Relaxed point defects in Ga2BeO4 (Pnma)

Each is one defect in a periodic cell, named by the atoms that it adds and removes. Nearby atoms may have rearranged, and its site needn't be the most stable one. Unless it was free, the lattice is the bulk crystal's, which may come from another functional.

One interstitial H atom (Be16Ga32HO64, charge +1), loosely relaxed in r2SCAN+rVV10:
113
Lattice="0 -5.6817 -9.0776 0 5.6817 -9.0776 9.7261 -5.6817 0" pbc="T T T"
Ga 4.893 -2.845 -15.882
Ga 7.539 -4.272 -15.834
Ga 2.206 -1.571 -15.803
O 5.76 -4.265 -14.869
O 8.138 -5.816 -14.805
O 8.144 -2.726 -14.814
O 0.595 -1.439 -14.817
O 3.301 -2.741 -14.663
O 5.477 -1.416 -14.679
O 3.261 -0.146 -14.706
O 0.903 1.396 -14.655
Be 3.984 -1.415 -13.916
Ga 9.719 -5.689 -13.615
Ga 2.673 -4.281 -13.635
Ga 9.725 -2.851 -13.627
Ga 7.057 -1.411 -13.58
Be 5.779 -4.266 -13.306
O 8.83 -7.107 -12.605
O 6.452 -5.554 -12.524
O 4.253 -4.257 -12.534
O 6.463 -2.965 -12.544
O 9.118 -4.267 -12.411
O 1.592 -2.97 -12.419
O 3.987 -1.397 -12.366
O 1.588 0.133 -12.441
Be 0.907 1.423 -11.655
Be 0.912 -4.266 -11.645
Ga 4.904 -2.804 -11.372
Ga 2.191 -1.391 -11.419
Ga 4.865 0.025 -11.358
Ga 4.862 -5.67 -11.334
Ga 7.537 -4.269 -11.304
Be 8.79 -1.443 -11.055
Be 8.809 -7.105 -11.044
O 8.136 -8.403 -10.266
O 8.131 -5.813 -10.264
O 5.735 -4.247 -10.332
O 8.125 -2.722 -10.265
O 0.613 -1.423 -10.299
O 8.099 -0.135 -10.291
O 5.752 1.437 -10.34
O 0.59 4.265 -10.283
O 3.295 -2.62 -10.211
O 3.278 -0.086 -10.169
O 3.261 2.985 -10.156
O 5.452 -7.085 -10.125
O 0.915 -4.272 -10.065
O 5.479 -1.393 -10.138
O 0.887 1.424 -10.089
O 3.206 -5.792 -10.049
Be 3.971 -7.124 -9.364
Be 3.973 -1.349 -9.393
Ga 2.739 -4.045 -9.209
Ga 9.717 -8.518 -9.091
Ga 9.715 -2.848 -9.069
Ga 0.002 -0.002 -9.086
Ga 9.616 0.008 -9.128
Ga 2.671 1.427 -9.114
Ga 7.054 -7.096 -9.034
Ga 7.036 -1.432 -9.027
Be 5.774 -4.257 -8.769
Be 5.78 1.422 -8.775
H 2.191 -5.975 -8.679
O 8.842 -7.112 -8.071
O 8.817 -1.423 -8.07
O 6.468 -8.65 -7.998
O 6.439 -5.555 -7.999
O 4.231 -4.244 -8.031
O 6.444 -2.969 -7.992
O 6.46 0.131 -7.994
O 4.261 1.426 -8.018
O 9.155 -9.968 -7.864
O 1.573 -5.741 -7.914
O 9.114 -4.273 -7.861
O 1.624 -3.006 -7.91
O 1.588 0.107 -7.894
O 1.587 2.685 -7.875
O 3.957 -7.12 -7.799
O 3.974 -1.412 -7.826
Be 0.915 -4.234 -7.126
Be 0.902 1.388 -7.108
Ga 4.852 -5.679 -6.814
Ga 7.532 -4.27 -6.759
Ga 4.865 -2.833 -6.801
Ga 2.202 -1.414 -6.842
Ga 4.864 0.006 -6.803
Be 8.816 -7.107 -6.508
Be 8.8 -1.435 -6.502
O 5.742 -4.263 -5.805
O 0.612 -1.433 -5.761
O 8.138 -5.818 -5.728
O 8.128 -2.725 -5.722
O 3.27 -2.708 -5.62
O 5.464 -1.415 -5.585
O 3.271 -0.126 -5.615
O 0.893 1.41 -5.541
Be 3.947 -1.413 -4.832
Ga 2.674 -4.264 -4.59
Ga 9.713 -2.856 -4.525
Ga 7.049 -1.417 -4.492
Ga 0.001 -0.009 -4.537
Be 5.769 -4.251 -4.243
O 8.835 -7.111 -3.537
O 6.451 -5.543 -3.468
O 4.252 -4.244 -3.494
O 6.445 -2.957 -3.457
O 1.584 -2.973 -3.362
O 9.123 -4.271 -3.311
O 3.957 -1.395 -3.256
O 1.591 0.121 -3.337
Ga 4.856 -2.833 -2.271
Ga 2.169 -1.44 -2.318
Ga 7.52 -4.251 -2.246

One interstitial H atom (Be16Ga32HO64, charge -1), loosely relaxed in r2SCAN+rVV10:
113
Lattice="0 -5.6817 -9.0776 0 5.6817 -9.0776 9.7261 -5.6817 0" pbc="T T T"
Ga 2.191 -1.419 -15.948
Ga 7.541 -4.257 -15.841
Ga 4.88 -2.814 -15.844
O 5.766 -4.273 -14.874
O 0.568 -1.42 -14.884
O 8.136 -5.803 -14.792
O 8.154 -2.716 -14.823
O 5.606 -1.42 -14.791
O 3.281 -2.757 -14.721
O 3.281 -0.084 -14.72
O 0.893 1.433 -14.637
Be 3.448 -1.42 -13.768
Ga 2.668 -4.288 -13.642
Ga 0.044 -2.852 -13.606
Ga 7.026 -1.42 -13.585
Ga 0.044 0.01 -13.606
Be 5.785 -4.266 -13.312
H 2.12 -1.421 -13.319
O 8.881 -7.102 -12.615
O 4.268 -4.276 -12.562
O 6.46 -5.569 -12.533
O 6.474 -2.988 -12.535
O 9.097 -4.23 -12.411
O 1.571 -3.162 -12.353
O 1.57 0.32 -12.353
O 4.13 -1.421 -12.343
Be 0.874 -4.371 -11.634
Ga 2.184 -1.422 -11.579
Be 0.874 1.529 -11.634
Ga 4.868 -5.687 -11.35
Ga 7.536 -4.259 -11.308
Ga 4.885 -2.845 -11.341
Ga 4.883 0.004 -11.342
Be 8.839 -7.103 -11.052
Be 8.805 -1.421 -11.045
O 8.152 -8.395 -10.282
O 8.152 -5.81 -10.281
O 5.762 -4.271 -10.334
O 8.131 -2.713 -10.26
O 0.639 -1.42 -10.334
O 8.131 -0.128 -10.259
O 5.762 1.429 -10.334
O 0.595 4.261 -10.278
O 3.274 -5.811 -10.166
O 3.282 -2.723 -10.178
O 3.281 -0.119 -10.178
O 3.274 2.97 -10.166
O 5.474 -7.102 -10.131
O 0.878 -4.298 -10.075
O 5.478 -1.42 -10.111
O 0.879 1.458 -10.075
Be 3.954 -7.101 -9.378
Be 3.927 -1.42 -9.407
Ga 2.684 -4.256 -9.134
Ga 0.022 -2.84 -9.107
Ga 9.715 -2.835 -9.059
Ga 0.023 0 -9.106
Ga 9.717 -0.006 -9.059
Ga 2.685 1.414 -9.134
Ga 7.061 -7.1 -9.033
Ga 7.045 -1.419 -9.029
Be 5.778 -4.271 -8.767
Be 5.779 1.431 -8.767
O 8.854 -7.102 -8.092
O 8.813 -1.419 -8.061
O 6.469 -8.655 -8.01
O 6.469 -5.547 -8.009
O 4.265 -4.272 -8.021
O 6.456 -2.97 -7.993
O 6.457 0.13 -7.993
O 4.265 1.432 -8.021
O 9.124 -9.937 -7.867
O 1.59 -5.556 -7.894
O 9.124 -4.268 -7.866
O 1.6 -2.968 -7.904
O 1.601 0.129 -7.904
O 1.59 2.716 -7.894
O 3.963 -7.102 -7.821
O 3.969 -1.419 -7.828
Be 0.919 -4.259 -7.122
Be 0.919 1.419 -7.122
Ga 2.196 -1.419 -6.861
Ga 4.879 -5.708 -6.766
Ga 7.541 -4.264 -6.764
Ga 4.862 -2.847 -6.815
Ga 4.863 0.008 -6.814
Be 8.814 -7.101 -6.525
Be 8.797 -1.42 -6.496
O 5.766 -4.25 -5.796
O 0.608 -1.42 -5.779
O 8.154 -5.805 -5.746
O 8.137 -2.719 -5.716
O 3.274 -2.709 -5.623
O 5.473 -1.42 -5.603
O 3.274 -0.132 -5.623
O 0.894 1.408 -5.559
Be 3.957 -1.421 -4.848
Ga 9.712 -8.512 -4.557
Ga 9.712 -5.692 -4.557
Ga 2.666 -4.235 -4.564
Ga 7.066 -1.421 -4.502
Be 5.784 -4.256 -4.235
O 8.81 -7.102 -3.536
O 6.474 -5.534 -3.458
O 4.267 -4.247 -3.485
O 6.459 -2.953 -3.455
O 1.562 -2.892 -3.363
O 1.562 0.05 -3.363
O 9.097 -4.294 -3.334
O 3.98 -1.42 -3.283
Ga 4.869 -2.836 -2.273
Ga 2.187 -1.421 -2.301
Ga 7.536 -4.267 -2.231

One interstitial H atom (Be40Ga80HO160, atomic moments summing to 0.7 μB), relaxed in r2SCAN+rVV10:
281
Lattice="-9.7261 -5.6817 9.0776 9.7261 -5.6817 9.0776 0 5.6817 13.6164" pbc="T T T"
Ga 0.001 -0.001 0
Be -0.917 -1.419 2.575
O 0.605 -1.419 3.323
Ga -0.004 -2.837 4.535
Ga -0.002 0.001 4.539
Ga -2.677 -1.42 4.585
O -0.895 -1.419 5.55
O -3.274 -2.967 5.622
O 1.583 -2.951 5.723
O 1.589 0.129 5.727
O -0.606 1.422 5.753
Be 0.915 1.423 6.504
Ga -4.864 -2.838 6.807
Ga 4.863 -2.836 6.807
Ga 2.188 -1.416 6.766
Ga -2.193 -4.26 6.856
Be -0.916 -1.42 7.115
O -3.972 -4.26 7.819
O 5.758 -4.257 7.82
O -1.592 -2.714 7.893
O 0.605 -1.42 7.866
O -1.589 -0.126 7.892
O 3.272 -2.714 7.995
O -4.258 -1.419 8.022
O 3.271 -0.125 7.996
O 0.888 -4.253 8.074
O 0.891 1.421 8.069
Be 3.946 -1.42 8.772
Ga -7.052 -4.263 9.037
Ga 2.673 -4.259 9.036
Ga 0.001 -5.679 9.078
Ga -0.004 -2.841 9.084
Ga -2.676 -1.417 9.121
Ga -0.001 -0.001 9.08
Ga -0.001 2.84 9.081
Be -3.948 -4.261 9.384
Be 5.779 -4.261 9.384
O -5.469 -4.263 10.135
O 4.257 -4.262 10.134
O -0.895 -1.421 10.09
O -3.274 -5.557 10.158
O 6.452 -5.556 10.161
O -3.275 -2.966 10.159
O 6.452 -2.965 10.16
O -3.272 0.125 10.163
O -8.136 -5.557 10.265
O 1.59 -5.554 10.265
O -0.607 -4.262 10.295
O 1.589 -2.965 10.268
O -5.757 -1.422 10.337
O 3.969 -1.42 10.337
O 1.591 0.127 10.265
O -0.603 1.419 10.294
O 1.592 2.716 10.266
Be -8.811 -4.264 11.042
Be 0.915 -4.261 11.043
Be 0.918 1.422 11.043
Ga -4.863 -5.684 11.348
Ga 4.863 -5.683 11.349
Ga -4.864 -2.842 11.347
Ga 4.862 -2.842 11.347
Ga 2.187 -1.42 11.304
Ga -4.864 -0.001 11.347
Ga 4.863 0 11.346
Ga -2.191 -4.263 11.387
Ga 7.536 -4.263 11.387
Ga -2.186 1.42 11.392
Be -0.915 -7.1 11.652
Be -0.918 -1.421 11.653
O 0.607 -7.101 12.402
O -1.591 -5.807 12.43
O 8.134 -5.807 12.43
O -3.971 -4.262 12.357
O 5.757 -4.262 12.356
O -1.593 -2.717 12.427
O 0.603 -1.418 12.403
O -1.592 -0.126 12.429
O -1.587 2.966 12.432
O 0.607 4.261 12.403
O -6.454 -5.804 12.535
O 3.271 -5.807 12.535
O -6.455 -2.716 12.534
O 3.272 -2.715 12.534
O 3.274 -0.127 12.532
O -4.257 -7.103 12.562
O 5.468 -7.104 12.562
O -8.834 -4.262 12.607
O 0.892 -4.261 12.608
O -4.259 -1.421 12.561
O 5.47 -1.421 12.56
O 0.894 1.422 12.607
Be -5.779 -7.098 13.311
Be 3.946 -7.102 13.311
Be -5.781 -1.421 13.311
Be 3.949 -1.421 13.309
Ga 0.001 -8.522 13.617
Ga -0.001 -5.681 13.616
Ga -7.054 -4.26 13.577
Ga 2.675 -4.261 13.576
Ga -0.005 -2.84 13.614
Ga -0.004 0.004 13.615
Ga 2.677 1.418 13.573
Ga 0.003 2.842 13.618
Ga -2.675 -7.102 13.661
Ga -2.677 -1.421 13.657
Ga 7.054 -1.422 13.658
Be -3.949 -4.261 13.921
Be 5.781 -4.264 13.92
Be -3.947 1.419 13.924
O -0.893 -7.102 14.626
O -0.902 -1.419 14.62
O -0.892 4.261 14.628
O -3.271 -8.647 14.701
O -3.275 -5.556 14.698
O 6.453 -5.557 14.7
O -5.47 -4.26 14.672
O 4.26 -4.263 14.666
O -3.275 -2.967 14.698
O 6.458 -2.969 14.695
O -3.273 0.125 14.7
O 4.263 1.421 14.667
O -3.273 2.714 14.7
O 1.592 -8.649 14.803
O 1.589 -5.556 14.806
O -0.606 -4.26 14.832
O -8.138 -2.964 14.805
O 1.587 -2.967 14.799
O 1.589 0.126 14.799
O -0.606 1.421 14.834
O 1.593 2.713 14.805
O -5.757 -7.098 14.876
O 3.969 -7.1 14.876
O -5.757 -1.421 14.875
O 3.977 -1.421 14.872
Be 0.916 -4.261 15.581
Be 0.918 1.419 15.582
Ga 2.19 -7.106 15.842
Ga -7.537 -1.42 15.846
Ga 2.193 -1.421 15.823
Ga 2.191 4.262 15.842
Ga -2.186 -9.943 15.931
Ga -4.865 -5.679 15.886
Ga 4.86 -5.676 15.888
Ga -2.193 -4.264 15.927
Ga 7.539 -4.264 15.929
Ga -4.864 -2.841 15.886
Ga 4.876 -2.843 15.882
Ga -4.862 -0.002 15.886
Ga 4.878 0 15.882
Ga -2.192 1.424 15.93
Be -0.917 -7.104 16.19
Be -0.94 -1.421 16.184
O 0.604 -7.106 16.939
O -3.971 -4.261 16.896
O 5.765 -4.265 16.897
O 0.576 -1.421 16.906
O -3.971 1.418 16.898
O 5.765 1.423 16.896
O -1.592 -8.397 16.969
O -1.592 -5.809 16.966
O -1.598 -2.718 16.968
O 3.292 -2.742 17.049
O 8.137 -2.716 16.968
O -1.599 -0.124 16.969
O 3.293 -0.098 17.049
O -1.592 2.969 16.969
O 0.894 -9.944 17.145
O 3.273 -8.4 17.074
O -4.258 -7.099 17.1
O 3.269 -5.813 17.075
O 0.893 -4.262 17.147
O -6.453 -2.715 17.074
O -4.258 -1.422 17.1
O 5.473 -1.422 17.095
O -6.452 -0.126 17.073
O 0.894 1.419 17.148
O 3.272 2.972 17.074
Be 3.947 -7.106 17.85
Be -5.779 -1.421 17.851
Be 3.931 -1.421 17.85
Ga -7.052 -4.26 18.112
Ga 2.677 -4.271 18.117
Ga 2.678 1.433 18.116
Ga -0.002 -8.527 18.155
Ga -2.676 -7.1 18.199
Ga -0.004 -5.69 18.153
Ga -0.005 -2.85 18.155
Ga -2.676 -1.421 18.197
H 2.142 -1.42 18.206
Ga 7.05 -1.421 18.199
Ga -0.005 0.007 18.155
Be -3.947 -4.259 18.461
Be 5.781 -4.261 18.462
Be -3.946 1.419 18.462
Be 5.783 1.421 18.461
O -0.895 -7.107 19.165
O -3.274 -5.555 19.237
O -5.468 -4.26 19.21
O 4.26 -4.261 19.213
O -3.271 -2.965 19.239
O 6.461 -2.97 19.239
O -0.882 -1.421 19.164
O 8.834 -1.421 19.167
O -3.271 0.124 19.239
O 6.461 0.13 19.239
O -5.468 1.421 19.21
O 4.261 1.422 19.213
O 1.589 -8.653 19.342
O 1.584 -5.572 19.339
O -8.134 0.126 19.343
O -0.606 -9.946 19.37
O -0.612 -4.273 19.37
O 1.582 -3.005 19.375
O -5.755 -1.42 19.415
O 4.003 -1.419 19.426
O 1.584 0.166 19.374
O -0.613 1.429 19.371
Be 0.901 -4.291 20.128
Be 0.9 1.45 20.128
Ga 2.187 -7.109 20.38
Ga -4.862 -2.841 20.425
Ga 4.875 -2.84 20.431
Ga -7.535 -1.419 20.385
Ga 2.199 -1.419 20.39
Ga -4.864 0.001 20.424
Ga 4.874 0.002 20.43
Ga -2.19 -4.264 20.47
Be -0.916 -7.105 20.73
Be -0.908 -1.421 20.73
Be 8.811 -1.421 20.731
O -3.968 -4.261 21.434
O 5.759 -4.264 21.437
O -1.591 -8.399 21.506
O 0.605 -7.102 21.481
O -1.589 -5.81 21.508
O -1.586 -2.716 21.505
O 0.61 -1.419 21.48
O -1.587 -0.126 21.505
O 8.138 -0.126 21.508
O 3.271 -5.81 21.609
O -6.451 -2.716 21.613
O 3.279 -2.717 21.617
O -4.256 -1.42 21.638
O 5.475 -1.419 21.649
O -6.451 -0.126 21.614
O 3.279 -0.124 21.617
O 0.888 -4.269 21.69
Be -5.777 -1.421 22.39
Be 3.951 -1.421 22.392
Ga -0.001 -8.522 22.693
Ga -0.001 -5.682 22.7
Ga 2.673 -4.266 22.65
Ga 0.003 -2.841 22.695
Ga -2.673 -1.421 22.735
Ga 7.055 -1.421 22.74
Be -3.942 -4.259 22.998
O -0.893 -7.102 23.705
O 4.257 -4.263 23.75
O -0.891 -1.419 23.703
O -3.265 -5.553 23.773
O -3.27 -2.965 23.776
O 1.591 -5.557 23.885
O -0.605 -4.259 23.911
O 1.592 -2.967 23.881
O -5.754 -1.423 23.954
O 3.971 -1.422 23.957
Be 0.917 -4.261 24.659
Ga 2.189 -1.419 24.919
Ga -2.185 -4.256 25.01
Ga -4.862 -2.845 24.966
Ga 4.863 -2.844 24.966
Be -0.915 -7.102 25.27
O 0.606 -7.103 26.021
O -1.589 -5.807 26.045
O -1.588 -2.712 26.047
O 0.893 -4.261 26.223
O 3.272 -2.715 26.151
Ga 0.001 -5.682 27.235
Ga 2.676 -4.262 27.188
O -0.604 -4.26 28.448
Be 0.918 -4.262 29.197
